Relaxed surfaces of TcRu3 (Pmmn)

Miller indices refer to the conventional cell with roughly a = 5.4 Å, b = 4.3 Å, c = 4.7 Å. A slab's termination, or an adsorbate's site, needn't be the most stable one. Unless it was free, the lattice is the bulk crystal's, which may come from another functional.

A (010) slab (18 Ru and 6 Tc atoms), relaxed in r2SCAN:
24
Lattice="4.6972 0 0 0 5.4291 0 0 0 25.1387" pbc="T T F"
Ru 0.789 0.023 7.305
Ru 3.13 1.357 7.292
Ru 0.789 2.692 7.305
Tc 3.126 4.072 7.333
Tc 1.566 1.357 9.347
Ru 3.9 2.716 9.345
Ru 1.571 4.072 9.332
Ru 3.9 5.427 9.345
Ru 3.132 1.357 11.495
Ru 0.789 2.716 11.485
Tc 3.134 4.072 11.51
Ru 0.789 5.428 11.485
Tc 1.563 1.357 13.629
Ru 1.566 4.072 13.643
Ru 3.909 0.001 13.653
Ru 3.909 2.713 13.653
Ru 0.797 0.002 15.794
Ru 3.126 1.357 15.807
Ru 0.797 2.713 15.794
Tc 3.131 4.072 15.792
Tc 1.571 1.357 17.806
Ru 3.909 2.737 17.834
Ru 1.567 4.072 17.847
Ru 3.909 5.406 17.834

A (001) slab (18 Ru and 6 Tc atoms), relaxed in r2SCAN:
24
Lattice="4.2795 0 0 0 5.4291 0 0 0 26.9497" pbc="T T F"
Ru 3.21 2.719 7.307
Ru 3.21 5.425 7.307
Ru 1.07 1.357 8.003
Tc 1.07 4.072 8.025
Tc 3.21 1.357 9.526
Ru 3.21 4.072 9.53
Ru 1.07 0.001 10.313
Ru 1.07 2.714 10.313
Ru 3.21 2.721 11.93
Ru 3.21 5.423 11.93
Ru 1.07 1.357 12.709
Tc 1.07 4.072 12.702
Tc 3.21 1.357 14.248
Ru 3.21 4.072 14.241
Ru 1.07 0.006 15.02
Ru 1.07 2.708 15.02
Ru 3.21 2.716 16.637
Ru 3.21 5.428 16.637
Ru 1.07 1.357 17.42
Tc 1.07 4.072 17.424
Tc 3.21 1.357 18.925
Ru 3.21 4.072 18.946
Ru 1.07 0.004 19.643
Ru 1.07 2.71 19.643

A (201) slab (30 Ru and 10 Tc atoms), relaxed in r2SCAN:
40
Lattice="4.2795 0 0 0 10.8504 0 0 0 24.6367" pbc="T T F"
Tc 1.07 0.681 7.343
Ru 1.07 3.393 7.33
Ru 1.07 6.101 7.312
Ru 1.07 8.791 7.31
Ru 3.21 2.019 8.029
Ru 3.21 4.756 8.029
Tc 3.21 7.451 8.048
Ru 3.21 10.192 8.031
Ru 1.07 2.009 9.56
Tc 1.07 4.751 9.563
Ru 1.07 7.444 9.557
Ru 1.07 10.18 9.559
Tc 3.21 0.672 10.341
Ru 3.21 6.092 10.347
Ru 3.21 3.399 10.363
Ru 3.21 8.82 10.356
Ru 1.07 0.667 11.923
Ru 1.07 3.39 11.938
Ru 1.07 6.087 11.928
Tc 1.07 8.808 11.934
Ru 3.21 2.034 12.714
Tc 3.21 4.743 12.703
Ru 3.21 7.464 12.709
Ru 3.21 10.161 12.699
Tc 1.07 2.029 14.296
Ru 1.07 4.731 14.281
Ru 1.07 7.46 14.29
Ru 1.07 10.152 14.274
Ru 3.21 0.692 15.077
Ru 3.21 3.371 15.078
Ru 3.21 6.108 15.079
Tc 3.21 8.8 15.074
Ru 1.07 0.682 16.607
Ru 1.07 3.359 16.605
Tc 1.07 6.101 16.589
Ru 1.07 8.796 16.608
Tc 3.21 2.02 17.294
Ru 3.21 4.76 17.327
Ru 3.21 7.45 17.324
Ru 3.21 10.158 17.306

A (012) slab (30 Ru and 10 Tc atoms), relaxed in r2SCAN:
40
Lattice="5.4291 0 0 0 9.7632 0 0 0 23.0331" pbc="T T F"
Ru 4.072 3.935 7.33
Ru 2.722 8.836 7.324
Ru 5.422 8.836 7.324
Tc 1.357 3.942 7.361
Ru 1.357 1.289 7.611
Tc 4.072 1.314 7.626
Ru 2.717 6.155 7.613
Ru 5.427 6.155 7.613
Ru 0.001 2.811 9.273
Ru 2.713 2.811 9.273
Tc 1.357 7.703 9.259
Ru 4.072 7.704 9.273
Ru 0.001 0.174 9.605
Ru 2.713 0.174 9.605
Ru 1.357 5.066 9.594
Tc 4.072 5.066 9.591
Ru 0.002 6.569 11.332
Ru 2.712 6.569 11.332
Tc 1.357 1.685 11.358
Ru 4.072 1.673 11.364
Ru 2.717 3.918 11.701
Ru 5.427 3.918 11.701
Ru 1.357 8.814 11.669
Tc 4.072 8.802 11.675
Ru 2.716 0.549 13.428
Ru 5.428 0.549 13.428
Tc 1.357 5.421 13.442
Ru 4.072 5.421 13.44
Ru 1.357 2.783 13.76
Tc 4.072 2.784 13.774
Ru 2.716 7.675 13.76
Ru 5.428 7.675 13.76
Ru 0.002 4.332 15.421
Ru 2.712 4.332 15.421
Tc 1.357 9.172 15.407
Ru 4.072 9.198 15.422
Ru 0.007 1.651 15.71
Ru 2.707 1.651 15.71
Tc 4.072 6.545 15.672
Ru 1.357 6.552 15.703
